Relaxed structures: In(101) on CaWO4(001) (scheelite structure)

The metal film is strained to fit the substrate, and the learned potential PET-MAD placed it. DFT then relaxed the substrate's upper half and the film's two nearest planes, with the rest of the film rigid.

The strained film alone (60 In atoms), relaxed in r2SCAN+rVV10:
60
Lattice="5.2165 10.4331 0 -10.4331 5.2165 0 0 0 32.8648" pbc="T T F"
In 1.359 4.475 18.628
In -1.775 5.199 18.633
In -8.035 6.582 18.645
In 3.438 6.919 18.644
In 2.398 10.048 18.609
In -0.74 2.057 18.706
In -3.854 2.765 18.664
In -4.898 5.905 18.679
In 0.322 7.615 18.719
In -2.794 8.335 18.669
In -5.934 9.025 18.697
In -0.721 10.782 18.665
In -3.854 11.446 18.654
In -1.772 13.9 18.667
In -4.9 14.57 18.683
In -2.325 1.575 21.505
In -0.245 4.026 21.491
In -3.367 4.712 21.491
In -6.501 5.409 21.497
In -9.628 6.095 21.505
In 1.844 6.438 21.496
In -1.293 7.154 21.511
In -4.421 7.85 21.509
In -7.558 8.534 21.494
In 3.927 8.875 21.494
In 0.808 9.589 21.494
In -2.321 10.283 21.496
In -5.463 10.97 21.501
In -0.238 12.723 21.501
In -3.374 13.398 21.503
In -2.429 1.463 24.507
In -0.343 3.897 24.507
In -3.472 4.592 24.507
In -6.602 5.288 24.507
In -9.732 5.984 24.507
In 1.744 6.331 24.507
In -1.386 7.027 24.507
In -4.516 7.722 24.507
In -7.646 8.418 24.507
In 3.831 8.766 24.507
In 0.701 9.461 24.507
In -2.429 10.157 24.507
In -5.559 10.852 24.507
In -0.343 12.591 24.507
In -3.472 13.287 24.507
In 0.913 2.746 27.207
In -2.216 3.441 27.207
In -5.346 4.137 27.207
In -8.476 4.832 27.207
In -0.13 5.876 27.207
In -3.26 6.571 27.207
In -6.39 7.267 27.207
In 1.957 8.31 27.207
In -1.173 9.005 27.207
In -4.303 9.701 27.207
In -7.433 10.397 27.207
In 4.043 10.744 27.207
In 0.913 11.44 27.207
In -2.217 12.135 27.207
In -5.346 12.831 27.207

The substrate's slab alone (20 Ca, 80 O and 20 W atoms), relaxed in r2SCAN+rVV10:
120
Lattice="5.2165 10.4331 0 -10.4331 5.2165 0 0 0 32.8648" pbc="T T F"
O -1.148 0.885 5.5
O -4.063 4.341 5.501
O 1.153 4.341 5.501
O -6.364 6.101 5.5
O -1.148 6.101 5.5
O -4.063 9.557 5.501
O 1.153 9.557 5.501
O -6.364 11.318 5.5
O -1.148 11.318 5.5
O -4.063 14.774 5.501
W 0.002 0.004 6.503
Ca -2.606 2.612 6.505
W -5.214 5.221 6.503
W 0.002 5.221 6.503
Ca -7.823 7.829 6.505
Ca -2.606 7.829 6.505
Ca 2.61 7.829 6.505
W -5.214 10.437 6.503
W 0.002 10.437 6.503
Ca -2.606 13.045 6.505
O -6.129 3.931 7.402
O -0.913 3.931 7.402
O -9.518 6.512 7.402
O -4.301 6.512 7.402
O 0.915 6.512 7.402
O -6.129 9.147 7.402
O -0.913 9.147 7.402
O 4.304 9.147 7.402
O -4.301 11.728 7.402
O 0.915 11.728 7.402
O -1.743 1.25 8.287
O -3.472 3.975 8.285
O 1.745 3.975 8.285
O -6.96 6.466 8.287
O -1.743 6.466 8.287
O -3.472 9.191 8.285
O 1.745 9.191 8.285
O -6.96 11.683 8.287
O -1.743 11.683 8.287
O -3.472 14.408 8.285
Ca -5.215 2.611 9.237
Ca 0.001 2.611 9.237
W -7.823 5.219 9.245
W -2.607 5.219 9.245
W 2.61 5.219 9.245
Ca -5.215 7.827 9.237
Ca 0.001 7.827 9.237
W -2.607 10.436 9.245
W 2.61 10.436 9.245
Ca -5.215 13.044 9.237
O -6.566 4.403 10.221
O -1.349 4.403 10.221
O -9.084 6.03 10.221
O -3.867 6.03 10.221
O 1.349 6.03 10.221
O -6.566 9.62 10.221
O -1.349 9.62 10.221
O 3.867 9.62 10.221
O -3.867 11.247 10.221
O 1.349 11.247 10.221
O -1.374 1.789 11.102
O -3.841 3.428 11.101
O 1.375 3.428 11.101
O -6.59 7.005 11.102
O -1.374 7.005 11.102
O -3.841 8.645 11.101
O 1.375 8.645 11.101
O -6.59 12.222 11.102
O -1.374 12.222 11.102
O -3.841 13.861 11.101
Ca 0.001 0.001 12.074
W -2.607 2.609 12.097
Ca -5.216 5.217 12.074
Ca 0.001 5.217 12.074
W -7.824 7.825 12.097
W -2.607 7.825 12.097
W 2.609 7.825 12.097
Ca -5.216 10.434 12.074
Ca 0.001 10.434 12.074
W -2.607 13.042 12.097
O -6.941 3.858 13.04
O -1.725 3.858 13.04
O -8.707 6.576 13.041
O -3.49 6.576 13.041
O 1.727 6.576 13.041
O -6.941 9.075 13.04
O -1.725 9.075 13.04
O 3.492 9.075 13.04
O -3.49 11.793 13.041
O 1.727 11.793 13.041
O -0.927 1.326 13.908
O -4.287 3.892 13.908
O 0.93 3.892 13.908
O -6.143 6.543 13.908
O -0.927 6.543 13.908
O -4.287 9.108 13.908
O 0.93 9.108 13.908
O -6.143 11.759 13.908
O -0.927 11.759 13.908
O -4.287 14.325 13.908
W -5.214 2.608 14.805
W 0.003 2.608 14.805
Ca -7.823 5.217 14.812
Ca -2.606 5.217 14.812
W -5.214 7.825 14.805
W 0.003 7.825 14.805
Ca -7.823 10.433 14.812
Ca -2.606 10.433 14.812
Ca 2.61 10.433 14.812
W -5.214 13.041 14.805
O -6.353 3.496 15.812
O -1.137 3.496 15.812
O -9.29 6.937 15.811
O -4.073 6.937 15.811
O 1.143 6.937 15.811
O -6.353 8.713 15.812
O -1.137 8.713 15.812
O 4.08 8.713 15.812
O -4.073 12.154 15.811
O 1.143 12.154 15.811

The strained film alone (60 In atoms), relaxed in r2SCAN+rVV10:
60
Lattice="5.2165 10.4331 0 -10.4331 5.2165 0 0 0 32.8648" pbc="T T F"
In -1.139 2.754 17.977
In -4.269 3.449 17.977
In -7.399 4.145 17.977
In 0.948 5.188 17.977
In -2.182 5.884 17.977
In -5.312 6.579 17.977
In -8.442 7.275 17.977
In 3.034 7.622 17.977
In -0.096 8.318 17.977
In -3.226 9.014 17.977
In -6.356 9.709 17.977
In 1.991 10.752 17.977
In -1.139 11.448 17.977
In -4.269 12.143 17.977
In -5.312 15.273 17.977
In 0.146 1.561 20.769
In -2.984 2.256 20.769
In -0.897 4.691 20.769
In -4.027 5.386 20.769
In -7.157 6.082 20.769
In 1.189 7.125 20.769
In -1.941 7.821 20.769
In -5.071 8.516 20.769
In -8.201 9.212 20.769
In 3.276 9.56 20.769
In 0.146 10.255 20.769
In -2.984 10.951 20.769
In -6.114 11.646 20.769
In -0.897 13.385 20.769
In -4.027 14.081 20.769
In -1.722 1.116 23.493
In 0.365 3.551 23.493
In -2.765 4.246 23.493
In -5.895 4.942 23.493
In -9.025 5.637 23.493
In 2.451 5.985 23.493
In -0.679 6.681 23.493
In -3.809 7.376 23.493
In -6.938 8.072 23.493
In 1.408 9.115 23.493
In -1.722 9.811 23.493
In -4.852 10.506 23.493
In 0.365 12.245 23.493
In -2.765 12.941 23.493
In -5.895 13.636 23.493
In -1.509 3.095 26.192
In -4.639 3.791 26.192
In -7.769 4.486 26.192
In 0.577 5.529 26.192
In -2.553 6.225 26.192
In -5.682 6.921 26.192
In -8.812 7.616 26.192
In 2.664 7.964 26.192
In -0.466 8.659 26.192
In -3.596 9.355 26.192
In -6.726 10.051 26.192
In 4.751 10.398 26.192
In 1.621 11.094 26.192
In -1.509 11.789 26.192
In -4.639 12.485 26.192
